Relaxed point defects in GeNb2O6 (C2/c)

Each is one defect in a periodic cell, named by the atoms that it adds and removes. Nearby atoms may have rearranged, and its site needn't be the most stable one. Unless it was free, the lattice is the bulk crystal's, which may come from another functional.

Ag in place of one Ge atom (AgGe7Nb16O48, charge -1), loosely relaxed in r2SCAN:
72
Lattice="-8.3372 -2.4433 -5.572 -8.4631 -2.4433 5.5307 -8.4001 7.3298 -0.0206" pbc="T T T"
O -15.547 4.476 -5.193
Nb -13.953 3.718 -4.598
Ag -8.367 -1.023 -4.173
Nb -11.179 1.259 -3.813
O -13.084 0.331 -3.655
O -9.484 2.051 -3.331
O -17.979 4.476 -3.201
O -14.438 2.674 -3.127
O -10.711 -0.24 -2.498
O -19.146 2.158 -2.523
O -10.742 4.642 -2.489
O -15.636 0.367 -2.291
O -7.253 -2.058 -2.187
O -12.072 -2.787 -1.95
O -3.652 -0.333 -1.963
O -12.039 2.112 -1.955
Nb -13.987 -3.72 -1.801
Nb -5.59 -1.301 -1.804
Nb -13.961 1.207 -1.817
Ge -16.906 3.971 -1.606
Ge -16.771 -0.917 -1.411
Ge -8.366 1.525 -1.394
Nb -11.208 -1.269 -1.041
Nb -19.602 1.175 -1.045
Nb -11.19 3.637 -1.004
O -13.127 -0.335 -0.889
O -21.516 2.096 -0.901
O -13.118 4.551 -0.859
O -4.706 2.11 -0.848
O -17.915 0.38 -0.563
O -9.535 -2.061 -0.548
O -9.512 2.818 -0.548
O -14.485 -2.678 -0.353
O -6.02 -0.219 -0.348
O -14.431 2.198 -0.337
O -6.025 4.606 -0.312
O -19.113 -2.205 0.279
O -10.77 0.223 0.284
O -19.174 2.662 0.265
O -10.726 5.122 0.293
O -15.684 -0.398 0.475
O -7.273 2.052 0.494
O -15.649 4.519 0.566
O -12.106 -2.123 0.795
O -20.483 0.325 0.789
O -3.666 0.344 0.824
O -12.056 2.775 0.818
Nb -13.982 -1.193 0.961
Nb -5.587 1.244 0.976
Nb -14.005 3.71 0.975
Ge -16.807 0.911 1.349
Ge -8.421 -1.527 1.35
Ge -8.398 3.349 1.379
Nb -19.626 3.701 1.734
Nb -11.226 1.249 1.75
Nb -11.228 6.155 1.765
O -13.156 0.326 1.891
O -21.584 2.786 1.894
O -13.149 5.221 1.918
O -17.996 4.533 2.116
O -9.542 2.049 2.219
O -14.519 -2.21 2.404
O -6.065 0.229 2.44
O -14.458 2.67 2.439
O -10.797 -0.231 3.067
O -7.317 -2.066 3.29
O -15.697 0.363 3.259
O -12.101 2.087 3.591
Nb -14.016 1.179 3.747
Ge -16.752 3.975 4.318
Nb -11.256 -1.295 4.52
O -9.594 -2.054 4.945

Ag in place of one Ge atom (AgGe7Nb16O48, charge +1), loosely relaxed in r2SCAN:
72
Lattice="-8.3372 -2.4433 -5.572 -8.4631 -2.4433 5.5307 -8.4001 7.3298 -0.0206" pbc="T T T"
Nb -13.988 3.685 -4.655
Ag -8.376 -0.983 -4.159
Nb -11.171 1.31 -3.817
O -13.07 0.371 -3.66
O -9.474 2.07 -3.352
O -14.459 2.706 -3.143
O -9.727 -2.686 -2.925
O -19.148 2.177 -2.542
O -10.727 4.639 -2.519
O -10.722 -0.189 -2.442
O -7.238 -2.055 -2.266
O -15.601 0.378 -2.274
O -12.024 2.158 -1.963
O -12.162 -2.777 -1.901
O -3.691 -0.326 -1.938
Nb -14.032 -3.701 -1.824
Nb -13.935 1.221 -1.84
Nb -5.608 -1.258 -1.743
Ge -16.834 3.998 -1.602
Ge -16.729 -0.892 -1.365
Ge -8.365 1.55 -1.378
Nb -19.594 1.165 -1.073
Nb -11.183 -1.265 -1.042
O -21.529 2.122 -0.964
Nb -11.166 3.681 -1.021
O -13.036 -0.341 -0.896
O -4.719 2.104 -0.858
O -13.082 4.587 -0.867
O -17.913 0.412 -0.571
O -9.487 2.876 -0.547
O -14.502 -2.657 -0.391
O -6.101 -0.222 -0.303
O -14.369 2.171 -0.327
O -6.032 4.603 -0.321
O -9.356 -1.904 -0.234
O -23.963 2.121 0.163
O -19.173 2.732 0.212
O -19.144 -2.2 0.291
O -10.745 0.232 0.288
O -10.695 5.178 0.328
O -15.548 4.424 0.407
O -15.674 -0.378 0.46
O -7.276 2.078 0.48
O -12.098 -2.107 0.793
O -20.487 0.378 0.768
O -3.698 0.361 0.837
O -12.018 2.79 0.835
Nb -13.977 -1.167 0.957
Nb -5.596 1.28 0.994
Nb -13.823 3.628 1.005
Ge -8.421 -2.152 1.362
Ge -16.793 0.936 1.358
Ge -8.406 3.371 1.357
Nb -19.795 3.624 1.682
Nb -11.162 1.193 1.794
Nb -11.247 6.182 1.796
O -13.154 0.353 1.887
O -21.597 2.784 1.866
O -13.154 5.253 1.908
O -9.52 2.055 2.199
O -18.103 4.459 2.287
O -14.489 -2.201 2.393
O -6.073 0.279 2.451
O -14.461 2.73 2.467
O -7.492 -1.892 2.964
O -10.76 -0.261 3.073
O -15.69 0.383 3.233
O -12.096 2.088 3.582
Nb -14.01 1.153 3.732
Ge -16.842 3.977 4.314
Nb -11.272 -1.308 4.542
O -9.626 -2.075 5.029

Ag in place of one Ge atom (AgGe7Nb16O48, atomic moments summing to 0.8 μB), loosely relaxed in r2SCAN:
72
Lattice="-8.3372 -2.4433 -5.572 -8.4631 -2.4433 5.5307 -8.4001 7.3298 -0.0206" pbc="T T T"
Nb -13.968 3.712 -4.619
Ag -8.368 -0.984 -4.176
Nb -11.173 1.291 -3.811
O -13.08 0.351 -3.654
O -9.48 2.064 -3.345
O -9.644 -2.781 -3.067
O -14.449 2.695 -3.134
O -10.71 -0.218 -2.476
O -19.157 2.169 -2.533
O -10.729 4.649 -2.501
O -15.616 0.373 -2.278
O -7.244 -2.053 -2.226
O -3.669 -0.323 -1.951
O -12.032 2.138 -1.959
O -12.114 -2.772 -1.923
Nb -14.008 -3.707 -1.804
Nb -5.598 -1.272 -1.775
Nb -13.952 1.222 -1.827
Ge -16.883 4 -1.584
Ge -16.731 -0.9 -1.356
Ge -8.355 1.54 -1.365
Nb -19.593 1.165 -1.059
Nb -11.197 -1.255 -1.042
Nb -11.179 3.662 -1.009
O -13.081 -0.325 -0.886
O -21.525 2.112 -0.936
O -4.715 2.108 -0.854
O -13.097 4.574 -0.867
O -17.911 0.401 -0.57
O -9.501 2.85 -0.544
O -14.495 -2.663 -0.368
O -9.462 -1.991 -0.405
O -6.065 -0.217 -0.327
O -14.414 2.201 -0.338
O -6.02 4.608 -0.312
O -23.981 2.076 0.24
O -19.186 2.698 0.24
O -19.13 -2.2 0.287
O -10.75 0.232 0.289
O -10.705 5.149 0.307
O -15.681 -0.385 0.464
O -7.275 2.065 0.481
O -15.618 4.492 0.494
O -12.106 -2.111 0.799
O -20.482 0.354 0.778
O -3.684 0.356 0.828
O -12.052 2.788 0.825
Nb -13.974 -1.171 0.965
Nb -5.59 1.257 0.988
Nb -13.925 3.677 0.988
Ge -8.423 -1.799 1.357
Ge -16.791 0.929 1.377
Ge -8.401 3.364 1.365
Nb -19.703 3.667 1.713
Nb -11.192 1.234 1.768
Nb -11.235 6.167 1.774
O -13.158 0.346 1.889
O -21.581 2.796 1.877
O -13.158 5.238 1.912
O -9.535 2.063 2.196
O -18.03 4.507 2.191
O -14.507 -2.198 2.4
O -6.081 0.247 2.44
O -14.455 2.7 2.451
O -7.399 -1.989 3.144
O -10.781 -0.237 3.064
O -15.698 0.379 3.247
O -12.101 2.086 3.589
Nb -14.011 1.167 3.748
Ge -16.777 3.993 4.281
Nb -11.255 -1.293 4.524
O -9.602 -2.057 4.97

V in place of one Nb atom (Ge8Nb15O48V), loosely relaxed in r2SCAN:
72
Lattice="-8.3372 -2.4433 -5.572 -8.4631 -2.4433 5.5307 -8.4001 7.3298 -0.0206" pbc="T T T"
O -15.613 4.505 -5.1
Nb -13.936 3.723 -4.557
Ge -8.406 -1.504 -4.346
Nb -11.181 1.256 -3.813
O -13.124 0.314 -3.664
O -17.877 4.561 -3.395
O -9.506 2.056 -3.337
O -14.432 2.662 -3.139
O -10.758 -0.225 -2.484
O -19.116 2.218 -2.5
O -10.711 4.642 -2.492
O -15.647 0.357 -2.277
O -7.07 -2.027 -2.164
O -12.045 -2.779 -1.972
O -12.068 2.116 -1.975
O -3.659 -0.363 -1.926
Nb -13.958 -3.706 -1.816
V -5.553 -1.27 -1.761
Nb -13.974 1.173 -1.798
Ge -16.761 -0.925 -1.374
Ge -8.407 1.513 -1.428
Ge -16.667 4.046 -1.314
Nb -11.207 -1.258 -1.021
Nb -19.602 1.186 -1.041
Nb -11.228 3.643 -1.033
O -13.135 -0.331 -0.861
O -21.522 2.114 -0.897
O -4.724 2.096 -0.868
O -13.139 4.634 -0.915
O -17.93 0.378 -0.559
O -9.545 2.822 -0.561
O -9.518 -2.03 -0.544
O -14.442 -2.68 -0.362
O -5.969 -0.315 -0.437
O -14.469 2.243 -0.375
O -6.044 4.654 -0.339
O -19.178 -2.227 0.271
O -10.773 0.243 0.288
O -19.166 2.679 0.279
O -10.75 5.117 0.298
O -15.687 -0.425 0.491
O -7.275 2.001 0.467
O -15.712 4.504 0.5
O -12.083 -2.11 0.805
O -20.495 0.334 0.784
O -3.681 0.322 0.824
O -12.111 2.789 0.789
Nb -13.996 -1.237 1.02
Nb -5.571 1.246 0.96
Nb -13.989 3.725 0.959
Ge -8.41 3.322 1.333
Ge -8.426 -1.512 1.431
Ge -16.799 0.899 1.351
Nb -11.251 1.264 1.747
Nb -19.666 3.689 1.747
Nb -11.193 6.156 1.762
O -13.174 0.331 1.901
O -21.558 2.775 1.906
O -13.151 5.219 1.896
O -9.581 2.07 2.201
O -17.992 4.525 2.235
O -6.076 0.197 2.393
O -14.48 2.689 2.409
O -14.396 -2.279 2.473
O -10.815 -0.238 3.056
O -7.311 -2.067 3.268
O -15.709 0.366 3.251
O -12.118 2.115 3.582
Nb -14.039 1.199 3.735
Ge -16.847 3.961 4.116
Nb -11.305 -1.289 4.494
O -9.569 -2.032 5.022

V in place of one Nb atom (Ge8Nb15O48V, charge +2), loosely relaxed in r2SCAN:
72
Lattice="-8.3372 -2.4433 -5.572 -8.4631 -2.4433 5.5307 -8.4001 7.3298 -0.0206" pbc="T T T"
O -15.607 4.512 -5.083
Nb -13.951 3.725 -4.543
Ge -8.411 -1.503 -4.341
Nb -11.365 1.161 -3.858
O -13.15 0.292 -3.691
O -17.869 4.545 -3.389
O -9.608 1.973 -3.23
O -14.438 2.647 -3.138
O -10.747 -0.259 -2.521
O -19.107 2.199 -2.466
O -10.672 4.6 -2.493
O -15.649 0.36 -2.344
O -7.071 -2.03 -2.174
O -12.022 -2.784 -1.975
O -12.107 2.104 -1.954
O -3.648 -0.375 -1.924
Nb -13.95 -3.705 -1.832
V -5.558 -1.313 -1.78
Nb -13.977 1.186 -1.749
Ge -16.784 -0.909 -1.513
Ge -8.434 1.524 -1.341
Ge -16.694 4.033 -1.332
Nb -11.191 -1.258 -1.049
Nb -19.621 1.222 -1.008
Nb -11.236 3.619 -1.014
O -13.104 -0.333 -0.881
O -21.456 2.096 -0.887
O -4.772 2.099 -0.923
O -13.154 4.619 -0.926
O -9.491 -2.007 -0.536
O -9.58 2.787 -0.521
O -5.978 -0.329 -0.439
O -6.052 4.647 -0.371
O -14.393 -2.717 -0.348
O -17.78 0.517 -0.272
O -14.519 2.215 -0.333
O -19.201 -2.173 0.214
O -10.738 0.266 0.275
O -19.145 2.706 0.286
O -10.77 5.106 0.296
O -15.585 -0.502 0.378
O -7.282 2.045 0.42
O -15.723 4.494 0.499
O -12.032 -2.113 0.822
O -20.499 0.332 0.804
O -3.676 0.346 0.814
O -12.122 2.787 0.792
Nb -5.616 1.174 0.902
Nb -13.837 -1.311 1.039
Nb -13.995 3.75 0.953
Ge -16.818 0.293 1.34
Ge -8.451 -1.511 1.378
Ge -8.372 3.375 1.413
Nb -11.245 1.264 1.73
Nb -19.627 3.638 1.802
Nb -11.197 6.169 1.75
O -13.159 0.343 1.879
O -21.559 2.773 1.927
O -13.136 5.236 1.892
O -17.972 4.518 2.246
O -9.596 2.121 2.304
O -6.091 0.211 2.4
O -14.458 2.734 2.417
O -14.376 -2.268 2.485
O -10.822 -0.236 3.033
O -15.861 0.512 2.953
O -7.281 -2.075 3.286
O -12.14 2.111 3.626
Nb -14.029 1.229 3.698
Ge -16.849 3.969 4.105
Nb -11.305 -1.295 4.473
O -9.575 -2.016 5.018

V in place of one Nb atom (Ge8Nb15O48V, charge -2, atomic moments summing to 1.9 μB), loosely relaxed in r2SCAN:
72
Lattice="-8.3372 -2.4433 -5.572 -8.4631 -2.4433 5.5307 -8.4001 7.3298 -0.0206" pbc="T T T"
O -15.611 4.538 -5.055
Nb -13.906 3.702 -4.558
Ge -8.18 -1.485 -3.865
Nb -11.263 1.188 -3.819
O -13.094 0.323 -3.647
O -17.878 4.531 -3.38
O -9.539 2.069 -3.301
O -14.413 2.66 -3.139
O -10.718 -0.238 -2.47
O -19.103 2.207 -2.512
O -10.699 4.647 -2.492
O -7.212 -2.073 -2.266
O -15.659 0.36 -2.184
O -12.019 -2.79 -1.965
O -12.042 2.104 -1.958
Nb -13.963 -3.643 -1.861
V -5.498 -1.219 -1.898
O -3.634 -0.349 -1.949
Nb -13.982 1.115 -1.837
Ge -16.912 -0.925 -1.606
Ge -8.546 1.533 -1.61
Ge -16.632 3.981 -1.273
Nb -19.66 1.222 -1.07
Nb -11.31 3.673 -1.057
Nb -11.175 -1.285 -1.004
O -13.111 -0.343 -0.866
O -21.513 2.122 -0.902
O -4.729 2.136 -0.848
O -13.088 4.519 -0.837
O -9.5 -2.045 -0.583
O -17.952 0.366 -0.541
O -9.559 2.809 -0.513
O -6.005 -0.245 -0.385
O -14.418 2.217 -0.383
O -14.436 -2.695 -0.349
O -19.151 -2.205 0.261
O -10.748 0.23 0.299
O -19.171 2.663 0.285
O -10.711 5.119 0.304
O -15.678 4.517 0.478
O -15.701 -0.394 0.566
O -7.309 2.042 0.588
O -12.066 -2.11 0.799
O -20.493 0.332 0.798
O -3.642 0.342 0.82
Nb -5.67 1.157 0.808
O -12.063 2.769 0.84
Nb -13.951 3.712 0.92
Nb -14.039 -1.201 0.966
Ge -8.553 3.367 1.135
Ge -16.947 0.902 1.157
Ge -8.355 -1.527 1.497
Nb -19.63 3.719 1.744
Nb -11.182 6.172 1.746
Nb -11.276 1.218 1.759
O -13.153 0.343 1.918
O -21.559 2.771 1.897
O -13.136 5.217 1.9
O -17.967 4.515 2.125
O -9.573 2.078 2.251
O -14.456 -2.204 2.421
O -6.053 0.219 2.438
O -14.443 2.674 2.39
O -10.789 -0.224 3.078
O -7.304 -2.085 3.282
O -15.734 0.395 3.352
O -12.101 2.12 3.602
Nb -14.074 1.197 3.717
Ge -16.74 3.97 4.347
Nb -11.259 -1.306 4.531
O -9.593 -2.064 4.91
O -14.513 2.25 5.18

V in place of one Nb atom (Ge8Nb15O48V, charge -4, atomic moments summing to 3.7 μB), loosely relaxed in r2SCAN:
72
Lattice="-8.3372 -2.4433 -5.572 -8.4631 -2.4433 5.5307 -8.4001 7.3298 -0.0206" pbc="T T T"
O -15.614 4.524 -5.067
Nb -13.885 3.692 -4.572
Ge -8.169 -1.504 -3.849
Nb -11.241 1.17 -3.763
O -13.109 0.347 -3.643
O -17.884 4.516 -3.384
O -9.525 2.058 -3.292
O -14.429 2.668 -3.141
O -10.74 -0.274 -2.495
O -19.126 2.188 -2.522
O -10.707 4.63 -2.503
O -7.265 -2.093 -2.275
O -15.659 0.356 -2.202
O -12.036 -2.793 -1.97
O -3.606 -0.315 -1.959
O -12.044 2.11 -1.963
Nb -13.957 -3.638 -1.873
V -5.459 -1.229 -1.91
Nb -13.968 1.119 -1.866
Ge -16.851 -0.909 -1.469
Ge -8.471 1.547 -1.486
Ge -16.648 3.976 -1.302
Nb -19.645 1.244 -1.011
Nb -11.309 3.683 -1.017
Nb -11.178 -1.259 -0.945
O -13.12 -0.338 -0.88
O -21.54 2.109 -0.911
O -4.732 2.145 -0.862
O -13.095 4.516 -0.848
O -9.486 -2.031 -0.561
O -17.946 0.387 -0.544
O -9.545 2.839 -0.506
O -14.459 -2.692 -0.356
O -6.011 -0.228 -0.384
O -14.424 2.206 -0.393
O -6.07 4.67 -0.36
O -19.148 -2.184 0.252
O -10.761 0.244 0.293
O -19.206 2.694 0.27
O -10.732 5.149 0.292
O -15.727 -0.414 0.516
O -7.338 2.062 0.491
O -15.674 4.503 0.45
O -12.09 -2.119 0.787
O -20.503 0.328 0.782
O -3.649 0.341 0.821
Nb -5.674 1.138 0.797
O -12.072 2.775 0.824
Nb -13.941 3.687 0.902
Nb -14.026 -1.219 0.963
Ge -8.536 3.366 1.177
Ge -16.889 0.88 1.284
Ge -8.364 -1.539 1.418
Nb -11.256 1.22 1.82
Nb -19.638 3.717 1.811
Nb -11.203 6.163 1.784
O -13.17 0.344 1.902
O -21.568 2.759 1.87
O -13.156 5.216 1.888
O -17.953 4.508 2.087
O -9.556 2.071 2.225
O -14.452 -2.212 2.42
O -6.082 0.226 2.432
O -14.462 2.678 2.387
O -10.791 -0.241 3.057
O -7.301 -2.089 3.28
O -15.735 0.394 3.281
O -12.116 2.125 3.588
Nb -14.046 1.203 3.71
Ge -16.712 3.979 4.348
Nb -11.235 -1.281 4.579
O -9.561 -2.049 4.895

V in place of one Nb atom (Ge8Nb15O48V, charge -3, atomic moments summing to 2.8 μB), loosely relaxed in r2SCAN:
72
Lattice="-8.3372 -2.4433 -5.572 -8.4631 -2.4433 5.5307 -8.4001 7.3298 -0.0206" pbc="T T T"
O -15.614 4.533 -5.071
Nb -13.899 3.697 -4.562
Ge -8.17 -1.495 -3.833
Nb -11.266 1.182 -3.801
O -13.091 0.346 -3.633
O -17.889 4.518 -3.396
O -9.542 2.069 -3.286
O -14.419 2.665 -3.136
O -10.722 -0.25 -2.474
O -19.111 2.203 -2.513
O -10.699 4.648 -2.495
O -7.26 -2.097 -2.273
O -15.666 0.367 -2.188
O -12.027 -2.794 -1.965
O -12.039 2.104 -1.953
Nb -13.96 -3.633 -1.866
V -5.45 -1.237 -1.914
O -3.599 -0.326 -1.941
Nb -13.98 1.112 -1.847
Ge -16.913 -0.916 -1.604
Ge -8.527 1.536 -1.577
Ge -16.636 3.979 -1.281
Nb -19.663 1.23 -1.061
Nb -11.178 -1.282 -0.988
Nb -11.306 3.678 -1.048
O -13.118 -0.341 -0.873
O -21.519 2.112 -0.911
O -4.724 2.143 -0.854
O -13.086 4.503 -0.836
O -9.519 -2.056 -0.598
O -17.956 0.37 -0.539
O -9.556 2.819 -0.506
O -6.008 -0.233 -0.379
O -14.414 2.213 -0.383
O -6.055 4.684 -0.355
O -14.443 -2.701 -0.345
O -19.149 -2.193 0.267
O -10.749 0.237 0.293
O -19.179 2.667 0.286
O -10.721 5.126 0.298
O -15.68 4.516 0.478
O -15.718 -0.397 0.564
O -7.331 2.061 0.554
O -12.068 -2.105 0.796
O -20.496 0.332 0.795
O -3.639 0.35 0.824
Nb -5.685 1.136 0.786
O -12.058 2.773 0.841
Nb -13.951 3.702 0.913
Nb -14.048 -1.208 0.965
Ge -8.543 3.376 1.136
Ge -16.947 0.892 1.177
Ge -8.322 -1.532 1.535
Nb -11.197 6.175 1.747
Nb -11.276 1.217 1.771
Nb -19.632 3.723 1.76
O -13.151 0.347 1.914
O -21.553 2.761 1.859
O -13.143 5.215 1.895
O -17.965 4.513 2.107
O -9.57 2.081 2.253
O -14.438 -2.21 2.425
O -6.064 0.219 2.445
O -14.445 2.673 2.392
O -10.777 -0.218 3.068
O -7.313 -2.088 3.27
O -15.736 0.395 3.337
O -12.098 2.119 3.599
Nb -14.068 1.194 3.714
Ge -16.725 3.968 4.375
Nb -11.245 -1.295 4.541
O -9.575 -2.052 4.902

V in place of one Nb atom (Ge8Nb15O48V, charge -1, atomic moments summing to 1 μB), loosely relaxed in r2SCAN:
72
Lattice="-8.3372 -2.4433 -5.572 -8.4631 -2.4433 5.5307 -8.4001 7.3298 -0.0206" pbc="T T T"
O -15.617 4.508 -5.1
Nb -13.937 3.723 -4.576
Ge -8.433 -1.504 -4.359
Nb -11.244 1.215 -3.827
O -13.097 0.32 -3.659
O -17.864 4.549 -3.381
O -9.538 2.046 -3.295
O -14.424 2.662 -3.158
O -10.732 -0.246 -2.483
O -19.102 2.22 -2.491
O -10.694 4.651 -2.492
O -7.079 -2.049 -2.15
O -15.656 0.355 -2.223
O -12.037 -2.784 -1.954
O -12.048 2.115 -1.966
V -5.556 -1.287 -1.881
O -3.64 -0.355 -1.928
Nb -13.956 -3.673 -1.833
Nb -13.97 1.135 -1.845
Ge -8.473 1.526 -1.458
Ge -16.764 -0.92 -1.336
Ge -16.697 4.017 -1.334
Nb -11.198 -1.254 -1.016
Nb -19.615 1.192 -1.046
Nb -11.278 3.664 -1.046
O -13.129 -0.346 -0.856
O -21.518 2.12 -0.896
O -4.701 2.129 -0.861
O -13.097 4.578 -0.852
O -9.517 -2.048 -0.547
O -17.944 0.381 -0.538
O -9.554 2.836 -0.532
O -5.949 -0.267 -0.381
O -14.424 2.233 -0.401
O -6.047 4.671 -0.355
O -14.444 -2.694 -0.34
O -19.135 -2.212 0.261
O -10.762 0.236 0.29
O -19.167 2.686 0.283
O -10.719 5.131 0.303
O -15.715 -0.435 0.504
O -7.292 2.033 0.499
O -15.713 4.492 0.509
O -12.084 -2.109 0.821
O -20.495 0.337 0.781
O -3.635 0.345 0.845
Nb -5.64 1.131 0.85
O -12.08 2.779 0.816
Nb -13.974 3.735 0.904
Nb -14.007 -1.227 1.016
Ge -8.468 3.346 1.266
Ge -8.397 -1.517 1.443
Ge -16.85 0.881 1.373
Nb -19.653 3.7 1.749
Nb -11.241 1.267 1.751
Nb -11.196 6.157 1.754
O -13.169 0.33 1.905
O -21.556 2.775 1.918
O -13.139 5.218 1.902
O -9.58 2.076 2.196
O -17.977 4.525 2.232
O -6.067 0.22 2.44
O -14.448 2.678 2.384
O -14.427 -2.226 2.48
O -10.803 -0.247 3.058
O -7.31 -2.062 3.265
O -15.728 0.381 3.26
O -12.106 2.111 3.586
Nb -14.055 1.212 3.707
Ge -16.84 3.966 4.121
Nb -11.315 -1.281 4.498
O -9.564 -2.031 5.023

V in place of one Nb atom (Ge8Nb15O48V, charge +1, atomic moments summing to 0.8 μB), loosely relaxed in r2SCAN:
72
Lattice="-8.3372 -2.4433 -5.572 -8.4631 -2.4433 5.5307 -8.4001 7.3298 -0.0206" pbc="T T T"
O -15.605 4.502 -5.089
Nb -13.933 3.732 -4.542
Ge -8.406 -1.513 -4.342
Nb -11.178 1.246 -3.804
O -13.118 0.31 -3.69
O -17.893 4.557 -3.415
O -9.442 1.997 -3.217
O -14.423 2.659 -3.13
O -10.764 -0.244 -2.496
O -19.11 2.211 -2.501
O -10.714 4.622 -2.508
O -15.641 0.327 -2.316
O -7.079 -2.029 -2.173
O -12.063 -2.785 -1.98
O -12.071 2.105 -1.968
O -3.651 -0.367 -1.931
Nb -13.946 -3.716 -1.809
V -5.581 -1.247 -1.801
Nb -13.979 1.173 -1.79
Ge -16.744 -0.948 -1.351
Ge -8.404 1.778 -1.395
Ge -16.665 4.033 -1.288
Nb -11.322 3.69 -1.054
Nb -11.2 -1.265 -1.023
Nb -19.578 1.198 -1.023
O -13.138 -0.336 -0.864
O -21.526 2.103 -0.89
O -4.722 2.097 -0.884
O -13.146 4.616 -0.925
O -9.526 -2.044 -0.574
O -5.974 -0.325 -0.453
O -17.934 0.352 -0.533
O -9.575 2.856 -0.522
O -14.441 -2.676 -0.369
O -14.49 2.225 -0.367
O -6.023 4.634 -0.315
O -19.177 -2.22 0.276
O -10.75 0.25 0.261
O -7.334 1.947 0.339
O -19.165 2.684 0.275
O -10.765 5.127 0.287
O -15.684 -0.422 0.474
O -15.718 4.498 0.503
O -12.081 -2.107 0.804
O -20.47 0.333 0.808
O -3.714 0.326 0.814
O -12.125 2.78 0.797
Nb -5.559 1.227 0.95
Nb -13.987 -1.225 1.012
Nb -13.995 3.714 0.97
Ge -16.792 0.88 1.367
Ge -8.396 3.305 1.385
Ge -8.385 -1.509 1.488
Nb -11.241 1.256 1.723
Nb -19.661 3.706 1.747
Nb -11.199 6.145 1.766
O -13.167 0.331 1.887
O -21.557 2.786 1.916
O -13.161 5.213 1.893
O -9.59 2.072 2.21
O -17.986 4.517 2.249
O -6.093 0.199 2.372
O -14.49 2.69 2.424
O -14.404 -2.274 2.47
O -10.818 -0.241 3.046
O -15.69 0.388 3.209
O -7.316 -2.061 3.256
O -12.116 2.115 3.59
Nb -13.964 1.235 3.756
Ge -16.856 3.955 4.108
Nb -11.299 -1.294 4.485
O -9.566 -2.03 5.016

Y in place of one Nb atom (Ge8Nb15O48Y, charge -2), loosely relaxed in r2SCAN:
72
Lattice="-8.3372 -2.4433 -5.572 -8.4631 -2.4433 5.5307 -8.4001 7.3298 -0.0206" pbc="T T T"
O -15.63 4.486 -5.091
Nb -13.933 3.722 -4.598
Ge -8.297 -1.538 -4.008
Nb -11.194 1.24 -3.816
O -13.055 0.381 -3.631
O -9.513 2.069 -3.297
O -17.992 4.488 -3.335
O -14.373 2.707 -3.11
O -10.688 -0.272 -2.505
O -19.156 2.167 -2.542
O -10.716 4.646 -2.509
O -7.422 -2.14 -2.397
O -15.651 0.405 -2.273
O -12.048 -2.798 -1.954
Nb -13.949 1.152 -1.853
O -11.998 2.079 -1.936
Nb -13.984 -3.68 -1.812
Y -5.567 -1.266 -1.754
Ge -16.865 3.921 -1.538
Ge -16.775 -0.906 -1.413
Ge -8.357 1.575 -1.302
Nb -19.616 1.181 -1.052
Nb -11.212 3.623 -1.051
Nb -11.206 -1.263 -1.046
O -13.1 -0.345 -0.908
O -21.526 2.097 -0.928
O -4.737 2.097 -0.85
O -13.017 4.394 -0.76
O -17.933 0.377 -0.561
O -9.536 -2.092 -0.544
O -9.517 2.866 -0.452
O -14.445 -2.717 -0.304
O -14.404 2.155 -0.346
O -6.018 4.661 -0.337
O -6.33 -0.113 -0.145
O -19.159 2.678 0.234
O -19.126 -2.209 0.27
O -10.73 0.215 0.277
O -10.723 5.143 0.27
O -15.673 -0.356 0.446
O -15.611 4.524 0.4
O -7.276 2.225 0.531
O -12.08 -2.102 0.807
O -20.467 0.333 0.781
O -3.723 0.312 0.788
Nb -5.68 1.21 0.95
O -12.03 2.745 0.886
Nb -13.979 3.662 0.921
Nb -14.007 -1.193 0.983
Ge -8.407 -1.555 1.273
Ge -16.835 0.893 1.361
Ge -8.479 3.436 1.382
Nb -19.612 3.714 1.709
Nb -11.297 6.113 1.716
Nb -11.2 1.23 1.755
O -21.524 2.773 1.781
O -13.132 0.326 1.909
O -13.19 5.232 1.897
O -17.9 4.456 2.12
O -9.529 2.055 2.241
O -14.625 -2.07 2.418
O -14.454 2.656 2.418
O -6.058 0.32 2.552
O -10.747 -0.224 3.083
O -7.301 -2.066 3.277
O -15.728 0.415 3.286
O -12.009 -2.732 3.513
O -12.093 2.077 3.607
Nb -14.021 1.18 3.739
Ge -16.812 3.962 4.146
Nb -11.246 -1.278 4.527
O -9.603 -2.104 4.922

Y in place of one Nb atom (Ge8Nb15O48Y), loosely relaxed in r2SCAN:
72
Lattice="-8.3372 -2.4433 -5.572 -8.4631 -2.4433 5.5307 -8.4001 7.3298 -0.0206" pbc="T T T"
O -15.544 4.376 -5.214
Nb -13.79 3.639 -4.561
Ge -8.45 -2.186 -4.301
Nb -11.137 1.221 -3.762
O -13.075 0.428 -3.619
O -9.488 2.09 -3.269
O -18.084 4.391 -3.285
O -14.386 2.804 -3.036
O -7.61 -1.903 -2.715
O -19.147 2.168 -2.556
O -10.707 -0.288 -2.499
O -10.703 4.664 -2.512
O -15.64 0.402 -2.229
O -12.069 -2.801 -1.918
O -3.518 -0.307 -1.918
Nb -13.954 1.118 -1.888
O -11.994 2.1 -1.92
Nb -14.012 -3.655 -1.751
Y -5.661 -1.306 -1.811
Ge -16.927 4.014 -1.604
Ge -16.847 -0.899 -1.49
Ge -8.365 1.576 -1.313
Nb -19.619 1.209 -1.075
Nb -11.227 3.641 -1.056
Nb -11.249 -1.267 -1.024
O -13.113 -0.339 -0.889
O -21.501 2.117 -0.918
O -4.666 2.116 -0.814
O -13.02 4.427 -0.748
O -9.536 -2.069 -0.541
O -17.911 0.429 -0.533
O -9.526 2.886 -0.423
O -14.43 2.139 -0.334
O -5.958 4.612 -0.285
O -14.505 -2.728 -0.233
O -6.254 -0.102 -0.16
O -19.13 2.726 0.237
O -19.074 -2.155 0.296
O -10.733 0.214 0.295
O -15.575 4.614 0.313
O -10.712 5.194 0.255
O -15.684 -0.343 0.506
O -7.305 2.197 0.573
O -12.081 -2.087 0.835
O -20.429 0.358 0.819
O -3.706 0.346 0.86
O -12.036 2.77 0.895
Nb -14.038 3.596 0.854
Nb -14.035 -1.168 1.005
Nb -5.702 1.226 0.974
Ge -8.407 -1.477 1.197
Ge -16.888 0.922 1.261
Ge -8.546 3.448 1.298
Nb -19.627 3.719 1.707
Nb -11.503 6.026 1.672
Nb -11.223 1.244 1.754
O -21.509 2.791 1.784
O -13.122 0.37 1.928
O -13.244 5.215 1.918
O -17.892 4.517 2.17
O -9.537 2.068 2.276
O -14.551 -1.987 2.502
O -14.493 2.713 2.457
O -6.053 0.324 2.583
O -10.741 -0.24 3.119
O -7.3 -2.045 3.24
O -15.704 0.423 3.375
O -12.068 2.097 3.624
Nb -14.027 1.215 3.713
Ge -16.853 3.954 3.855
Nb -11.328 -1.225 4.556
O -9.488 -1.943 5.239
